Relaxed structures from a DFT study of MoO2Cl2 adsorbed on Mo(110) precovered with 16.9 Si per nm²

They can include metastable forms and reference structures, such as a clean host or a free molecule. Learned potentials proposed many of the starting structures, and made any amorphous part.

A slab (Cl2Mo65O2Si19, net moment 0.7 μB), relaxed in rev-vdW-DF2 with the first 32 atoms held:
88
Lattice="10.9074 0 0 -3.6358 10.2836 0 0 0 27.5" pbc="T T F"
Mo 0 0 6
Mo 2.727 0 6
Mo 5.454 0 6
Mo 8.181 0 6
Mo -0.909 2.571 6
Mo 1.818 2.571 6
Mo 4.545 2.571 6
Mo 7.272 2.571 6
Mo -1.818 5.142 6
Mo 0.909 5.142 6
Mo 3.636 5.142 6
Mo 6.363 5.142 6
Mo -2.727 7.713 6
Mo 0 7.713 6
Mo 2.727 7.713 6
Mo 5.454 7.713 6
Mo 0.909 1.285 8.226
Mo 3.636 1.285 8.226
Mo 6.363 1.285 8.226
Mo 9.089 1.285 8.226
Mo 0 3.856 8.226
Mo 2.727 3.856 8.226
Mo 5.454 3.856 8.226
Mo 8.181 3.856 8.226
Mo -0.909 6.427 8.226
Mo 1.818 6.427 8.226
Mo 4.545 6.427 8.226
Mo 7.272 6.427 8.226
Mo -1.818 8.998 8.226
Mo 0.909 8.998 8.226
Mo 3.636 8.998 8.226
Mo 6.363 8.998 8.226
Mo -0.893 2.558 10.431
Mo 7.281 2.564 10.41
Mo -1.805 5.139 10.433
Mo 0.918 5.139 10.444
Mo 3.648 5.143 10.434
Mo 2.726 7.7 10.428
Mo 5.465 7.719 10.446
Mo 1.807 10.281 10.435
Mo 4.557 10.275 10.419
Mo 2.719 0.002 10.524
Mo 1.823 2.562 10.469
Mo 4.535 2.562 10.471
Mo 6.376 5.151 10.45
Mo -2.722 7.716 10.5
Mo -0.01 7.715 10.451
Mo -3.628 10.276 10.475
Mo 6.393 1.235 12.61
Mo 8.211 3.841 12.604
Mo 2.764 3.871 12.646
Mo -0.913 6.412 12.645
Mo 4.565 6.417 12.64
Mo 0.932 8.981 12.638
Mo 3.628 8.98 12.619
Mo 0.904 1.274 12.665
Mo 9.064 1.298 12.667
Mo 5.532 3.805 12.66
Mo -0.005 3.877 12.701
Mo 1.827 6.424 12.679
Mo 7.276 6.405 12.719
Mo 6.346 9.001 12.668
Mo 3.71 1.266 12.835
Mo -1.803 8.968 12.81
Si 1.432 2.899 14.564
Si 5.31 0.162 14.736
Si 7.094 2.676 14.657
Si 4.161 3.28 14.729
Si 8.748 5.286 14.681
Si 5.657 5.401 14.729
Si -0.231 7.877 14.696
Si 7.781 0.225 14.758
Si 2.086 0.429 14.801
Si 10.334 0.465 14.83
Si 9.548 2.909 14.771
Si 0.359 5.507 14.789
Si 3.117 5.569 14.76
Si 2.261 8.075 14.793
Si 4.784 8.069 14.781
Si 7.313 8.12 14.854
Si 3.822 1.439 16.167
O 1.418 3.133 16.184
Si 7.224 6.167 16.349
Si -1.777 8.854 16.268
Mo 1.138 4.798 17.237
Cl 1.59 7.033 17.73
O -0.347 4.555 17.973
Cl 2.963 4.094 18.486

A slab (Cl2Mo65O2Si19, net moment 0.4 μB), relaxed in rev-vdW-DF2 with the first 32 atoms held:
88
Lattice="10.9074 0 0 -3.6358 10.2836 0 0 0 27.5" pbc="T T F"
Mo 0 0 6
Mo 2.727 0 6
Mo 5.454 0 6
Mo 8.181 0 6
Mo -0.909 2.571 6
Mo 1.818 2.571 6
Mo 4.545 2.571 6
Mo 7.272 2.571 6
Mo -1.818 5.142 6
Mo 0.909 5.142 6
Mo 3.636 5.142 6
Mo 6.363 5.142 6
Mo -2.727 7.713 6
Mo 0 7.713 6
Mo 2.727 7.713 6
Mo 5.454 7.713 6
Mo 0.909 1.285 8.226
Mo 3.636 1.285 8.226
Mo 6.363 1.285 8.226
Mo 9.089 1.285 8.226
Mo 0 3.856 8.226
Mo 2.727 3.856 8.226
Mo 5.454 3.856 8.226
Mo 8.181 3.856 8.226
Mo -0.909 6.427 8.226
Mo 1.818 6.427 8.226
Mo 4.545 6.427 8.226
Mo 7.272 6.427 8.226
Mo -1.818 8.998 8.226
Mo 0.909 8.998 8.226
Mo 3.636 8.998 8.226
Mo 6.363 8.998 8.226
Mo 10.9 0.009 10.432
Mo -0.907 2.569 10.439
Mo 7.273 2.581 10.441
Mo -1.806 5.135 10.432
Mo 0.911 5.143 10.449
Mo 3.641 5.139 10.439
Mo -2.713 7.715 10.447
Mo 5.441 7.721 10.445
Mo 2.728 0 10.48
Mo 1.818 2.568 10.453
Mo 4.544 2.564 10.461
Mo 6.376 5.148 10.455
Mo 0 7.71 10.453
Mo 2.726 7.72 10.478
Mo 1.823 10.259 10.454
Mo 4.534 10.281 10.456
Mo 9.065 1.296 12.629
Mo 0.019 3.837 12.645
Mo 7.281 6.442 12.63
Mo 6.385 8.988 12.61
Mo 0.888 1.249 12.704
Mo 6.347 1.247 12.677
Mo 3.639 1.319 12.654
Mo 5.469 3.81 12.67
Mo 2.741 3.897 12.683
Mo 8.22 3.892 12.743
Mo -0.895 6.402 12.675
Mo 1.858 6.445 12.651
Mo 4.558 6.395 12.687
Mo -1.831 8.944 12.67
Mo 0.895 9.021 12.727
Mo 3.659 8.964 12.779
Si 1.881 2.514 14.64
Si 7.159 2.584 14.64
Si 6.141 5.201 14.64
Si 5.509 7.729 14.645
Si 2.657 0.038 14.658
Si 8.025 0.172 14.717
Si 0.75 5.212 14.718
Si 5.164 0.425 14.77
Si 10.327 1.152 14.831
Si -0.195 7.662 14.777
Si 4.106 3.612 14.885
Si -1.261 3.876 14.903
Si 3.112 5.891 14.894
Si 8.612 6.022 14.87
Si 7.542 9.226 14.903
Si 2.18 8.291 14.958
O 9.925 2.477 15.87
Si 3.614 1.679 16.378
Si 6.864 6.565 16.501
Si -1.616 8.803 16.48
Mo 7.903 1.591 16.96
O 6.432 1.005 17.514
Cl 8.004 3.747 17.872
Cl 9.552 0.424 18.117

A slab (Cl2Mo65O2Si19, net moment 0.7 μB), relaxed in rev-vdW-DF2 with the first 32 atoms held:
88
Lattice="10.9074 0 0 -3.6358 10.2836 0 0 0 27.5" pbc="T T F"
Mo 0 0 6
Mo 2.727 0 6
Mo 5.454 0 6
Mo 8.181 0 6
Mo -0.909 2.571 6
Mo 1.818 2.571 6
Mo 4.545 2.571 6
Mo 7.272 2.571 6
Mo -1.818 5.142 6
Mo 0.909 5.142 6
Mo 3.636 5.142 6
Mo 6.363 5.142 6
Mo -2.727 7.713 6
Mo 0 7.713 6
Mo 2.727 7.713 6
Mo 5.454 7.713 6
Mo 0.909 1.285 8.226
Mo 3.636 1.285 8.226
Mo 6.363 1.285 8.226
Mo 9.089 1.285 8.226
Mo 0 3.856 8.226
Mo 2.727 3.856 8.226
Mo 5.454 3.856 8.226
Mo 8.181 3.856 8.226
Mo -0.909 6.427 8.226
Mo 1.818 6.427 8.226
Mo 4.545 6.427 8.226
Mo 7.272 6.427 8.226
Mo -1.818 8.998 8.226
Mo 0.909 8.998 8.226
Mo 3.636 8.998 8.226
Mo 6.363 8.998 8.226
Mo 5.443 0.001 10.433
Mo -0.89 2.56 10.417
Mo 7.293 2.554 10.396
Mo -1.817 5.149 10.426
Mo 0.919 5.143 10.448
Mo 6.375 5.157 10.448
Mo 2.723 7.697 10.439
Mo 4.561 10.272 10.413
Mo 2.722 0.001 10.517
Mo 1.832 2.567 10.473
Mo 4.53 2.558 10.46
Mo 3.64 5.138 10.459
Mo -0.002 7.715 10.458
Mo 5.459 7.704 10.462
Mo 8.175 7.721 10.508
Mo -3.625 10.281 10.482
Mo 6.406 1.24 12.6
Mo 5.562 3.788 12.592
Mo 8.235 3.829 12.584
Mo 0.005 3.874 12.634
Mo -0.923 6.431 12.623
Mo 0.925 8.987 12.635
Mo 3.63 8.985 12.611
Mo 0.913 1.31 12.657
Mo 9.076 1.284 12.655
Mo 2.74 3.852 12.702
Mo 4.559 6.413 12.661
Mo 6.343 8.995 12.668
Mo 3.701 1.281 12.819
Mo 1.827 6.413 12.772
Mo 7.272 6.389 12.771
Mo -1.819 9.005 12.84
Si 7.128 2.697 14.647
Si 5.302 0.153 14.703
Si 9.651 2.827 14.713
Si 4.246 3.2 14.703
Si 8.784 5.242 14.662
Si 5.63 5.267 14.727
Si -0.244 7.913 14.672
Si 7.784 0.249 14.751
Si 10.373 0.397 14.8
Si 1.248 3.101 14.814
Si 0.264 5.521 14.782
Si 3.19 5.461 14.774
Si 2.253 8.085 14.796
Si 4.76 8.107 14.799
Si 2.052 0.673 14.852
Si 7.276 8.09 14.868
Si -1.818 8.974 16.149
Si 3.904 1.416 16.203
Si 7.231 6.096 16.268
O 2.757 5.49 16.358
Mo 1.333 4.45 17.236
Cl -0.859 3.707 17.633
O 2.231 3.218 17.963
Cl 0.942 6.317 18.542

A slab (Cl2Mo65O2Si19, net moment 0.6 μB), relaxed in rev-vdW-DF2 with the first 32 atoms held:
88
Lattice="10.9074 0 0 -3.6358 10.2836 0 0 0 27.5" pbc="T T F"
Mo 0 0 6
Mo 2.727 0 6
Mo 5.454 0 6
Mo 8.181 0 6
Mo -0.909 2.571 6
Mo 1.818 2.571 6
Mo 4.545 2.571 6
Mo 7.272 2.571 6
Mo -1.818 5.142 6
Mo 0.909 5.142 6
Mo 3.636 5.142 6
Mo 6.363 5.142 6
Mo -2.727 7.713 6
Mo 0 7.713 6
Mo 2.727 7.713 6
Mo 5.454 7.713 6
Mo 0.909 1.285 8.226
Mo 3.636 1.285 8.226
Mo 6.363 1.285 8.226
Mo 9.089 1.285 8.226
Mo 0 3.856 8.226
Mo 2.727 3.856 8.226
Mo 5.454 3.856 8.226
Mo 8.181 3.856 8.226
Mo -0.909 6.427 8.226
Mo 1.818 6.427 8.226
Mo 4.545 6.427 8.226
Mo 7.272 6.427 8.226
Mo -1.818 8.998 8.226
Mo 0.909 8.998 8.226
Mo 3.636 8.998 8.226
Mo 6.363 8.998 8.226
Mo 5.441 0.001 10.442
Mo -0.895 2.559 10.426
Mo 7.28 2.571 10.421
Mo -1.813 5.145 10.427
Mo 0.912 5.144 10.423
Mo 3.65 5.138 10.443
Mo -0.004 7.713 10.444
Mo 2.73 7.707 10.423
Mo 5.461 7.713 10.44
Mo 4.554 10.279 10.415
Mo 0.005 0.003 10.466
Mo 2.728 0.003 10.524
Mo 1.827 2.554 10.467
Mo 4.543 2.557 10.492
Mo 6.368 5.142 10.463
Mo -2.724 7.722 10.493
Mo 6.392 1.243 12.619
Mo 8.22 3.847 12.626
Mo 0.019 3.862 12.629
Mo 2.733 3.861 12.634
Mo 1.83 6.417 12.646
Mo 3.625 8.982 12.62
Mo 6.336 9.006 12.62
Mo 0.923 1.271 12.683
Mo 9.065 1.306 12.672
Mo 5.521 3.817 12.717
Mo -0.894 6.418 12.655
Mo 4.563 6.416 12.653
Mo 7.298 6.392 12.715
Mo 0.914 8.984 12.663
Mo -1.805 8.966 12.767
Mo 3.684 1.271 12.869
Si 5.325 0.167 14.732
Si 7.127 2.67 14.679
Si 8.892 5.219 14.686
Si -0.211 7.848 14.715
Si 4.804 8.085 14.749
Si 7.292 8.147 14.749
Si 7.777 0.235 14.761
Si 10.321 0.391 14.775
Si 9.633 2.861 14.774
Si 1.271 3.06 14.755
Si 4.018 3.285 14.757
Si 5.462 5.392 14.816
Si 0.443 5.463 14.801
Si 2.986 5.595 14.78
Si 2.249 8.064 14.809
Si 2.01 0.668 14.955
Si 7.285 6.185 16.077
Si -1.83 8.896 16.097
Si 3.91 1.433 16.195
O 7.59 6.656 17.608
Cl 0.067 8.896 18.446
Mo -2.054 7.875 18.497
O -2.99 8.93 19.389
Cl -1.18 6.1 19.673

A slab (Cl2Mo65O2Si19, net moment 0.1 μB), relaxed in rev-vdW-DF2 with the first 32 atoms held:
88
Lattice="10.9074 0 0 -3.6358 10.2836 0 0 0 27.5" pbc="T T F"
Mo 0 0 6
Mo 2.727 0 6
Mo 5.454 0 6
Mo 8.181 0 6
Mo -0.909 2.571 6
Mo 1.818 2.571 6
Mo 4.545 2.571 6
Mo 7.272 2.571 6
Mo -1.818 5.142 6
Mo 0.909 5.142 6
Mo 3.636 5.142 6
Mo 6.363 5.142 6
Mo -2.727 7.713 6
Mo 0 7.713 6
Mo 2.727 7.713 6
Mo 5.454 7.713 6
Mo 0.909 1.285 8.226
Mo 3.636 1.285 8.226
Mo 6.363 1.285 8.226
Mo 9.089 1.285 8.226
Mo 0 3.856 8.226
Mo 2.727 3.856 8.226
Mo 5.454 3.856 8.226
Mo 8.181 3.856 8.226
Mo -0.909 6.427 8.226
Mo 1.818 6.427 8.226
Mo 4.545 6.427 8.226
Mo 7.272 6.427 8.226
Mo -1.818 8.998 8.226
Mo 0.909 8.998 8.226
Mo 3.636 8.998 8.226
Mo 6.363 8.998 8.226
Mo 10.902 0.005 10.435
Mo -0.906 2.565 10.435
Mo 1.822 2.563 10.447
Mo 7.27 2.582 10.441
Mo -1.802 5.136 10.426
Mo 0.918 5.144 10.441
Mo 3.65 5.137 10.447
Mo -2.709 7.717 10.448
Mo 5.438 7.721 10.444
Mo 4.545 2.564 10.469
Mo 6.374 5.15 10.458
Mo -0.003 7.711 10.454
Mo 2.726 7.721 10.476
Mo -0.911 10.282 10.488
Mo 1.817 10.261 10.453
Mo 4.532 10.282 10.454
Mo 9.059 1.29 12.636
Mo 0.051 3.83 12.629
Mo 7.271 6.445 12.631
Mo 6.375 8.989 12.601
Mo 0.885 1.246 12.699
Mo 6.336 1.239 12.672
Mo 3.637 1.312 12.672
Mo 5.49 3.827 12.707
Mo 2.76 3.889 12.673
Mo 8.236 3.889 12.701
Mo -0.89 6.393 12.665
Mo 1.859 6.435 12.654
Mo 4.555 6.411 12.698
Mo -1.851 8.941 12.697
Mo 0.885 9.002 12.716
Mo 3.657 8.967 12.768
Si 1.854 2.528 14.635
Si 7.132 2.644 14.602
Si 2.547 0.077 14.677
Si 7.927 0.217 14.743
Si 0.661 5.248 14.739
Si 6.061 5.348 14.681
Si 5.301 7.855 14.705
Si 5.141 0.361 14.756
Si 10.296 1.031 14.846
Si -1.248 3.769 14.826
Si 8.6 5.904 14.809
Si -0.233 7.66 14.778
Si 4.112 3.561 14.882
Si 3.058 5.802 14.893
Si 2.164 8.224 14.935
Si 7.419 9.057 14.963
O 9.911 2.419 15.847
Si 3.618 1.643 16.37
Si -1.655 8.774 16.462
Si 7.135 6.107 16.721
Mo 7.844 1.697 16.903
O 6.345 1.236 17.498
Cl 7.945 3.988 17.786
Cl 9.465 0.746 18.294

A slab (Mo64Si19), relaxed in rev-vdW-DF2 with the first 32 atoms held:
83
Lattice="10.9074 0 0 -3.6358 10.2836 0 0 0 27.5" pbc="T T F"
Mo 0 0 6
Mo 2.727 0 6
Mo 5.454 0 6
Mo 8.181 0 6
Mo -0.909 2.571 6
Mo 1.818 2.571 6
Mo 4.545 2.571 6
Mo 7.272 2.571 6
Mo -1.818 5.142 6
Mo 0.909 5.142 6
Mo 3.636 5.142 6
Mo 6.363 5.142 6
Mo -2.727 7.713 6
Mo 0 7.713 6
Mo 2.727 7.713 6
Mo 5.454 7.713 6
Mo 0.909 1.285 8.226
Mo 3.636 1.285 8.226
Mo 6.363 1.285 8.226
Mo 9.089 1.285 8.226
Mo 0 3.856 8.226
Mo 2.727 3.856 8.226
Mo 5.454 3.856 8.226
Mo 8.181 3.856 8.226
Mo -0.909 6.427 8.226
Mo 1.818 6.427 8.226
Mo 4.545 6.427 8.226
Mo 7.272 6.427 8.226
Mo -1.818 8.998 8.226
Mo 0.909 8.998 8.226
Mo 3.636 8.998 8.226
Mo 6.363 8.998 8.226
Mo -0.003 0.004 10.439
Mo -0.902 2.558 10.436
Mo 7.275 2.579 10.432
Mo -1.81 5.136 10.434
Mo 0.907 5.14 10.443
Mo 3.634 5.138 10.44
Mo 6.363 5.154 10.448
Mo 0.004 7.708 10.448
Mo 5.444 7.724 10.447
Mo 2.736 0.002 10.485
Mo 8.175 0.001 10.457
Mo 1.818 2.561 10.464
Mo 4.54 2.561 10.462
Mo -2.719 7.712 10.454
Mo 2.726 7.718 10.47
Mo 1.822 10.268 10.464
Mo 9.088 1.323 12.646
Mo -0.011 3.832 12.633
Mo 5.48 3.8 12.647
Mo 7.28 6.448 12.635
Mo 6.366 9.014 12.639
Mo 0.899 1.232 12.716
Mo 3.661 1.336 12.696
Mo 6.392 1.256 12.669
Mo 2.714 3.897 12.684
Mo 8.204 3.907 12.684
Mo -0.888 6.398 12.679
Mo 1.845 6.436 12.659
Mo 4.559 6.397 12.681
Mo -1.811 8.947 12.656
Mo 0.907 9.02 12.724
Mo 3.635 8.968 12.734
Si 6.192 5.088 14.636
Si 5.56 7.671 14.639
Si 2.701 0.03 14.666
Si 8.156 0.058 14.725
Si 7.239 2.53 14.707
Si 1.765 2.566 14.704
Si 0.775 5.096 14.709
Si 5.287 0.392 14.786
Si 4.099 3.55 14.831
Si 8.671 5.893 14.82
Si -0.227 7.674 14.771
Si 7.593 9.315 14.845
Si 9.527 3.624 14.937
Si 3.136 5.864 14.872
Si 2.165 8.222 14.935
Si 10.36 1.304 14.958
Si 3.676 1.643 16.322
Si 6.945 6.554 16.414
Si -1.641 8.796 16.474
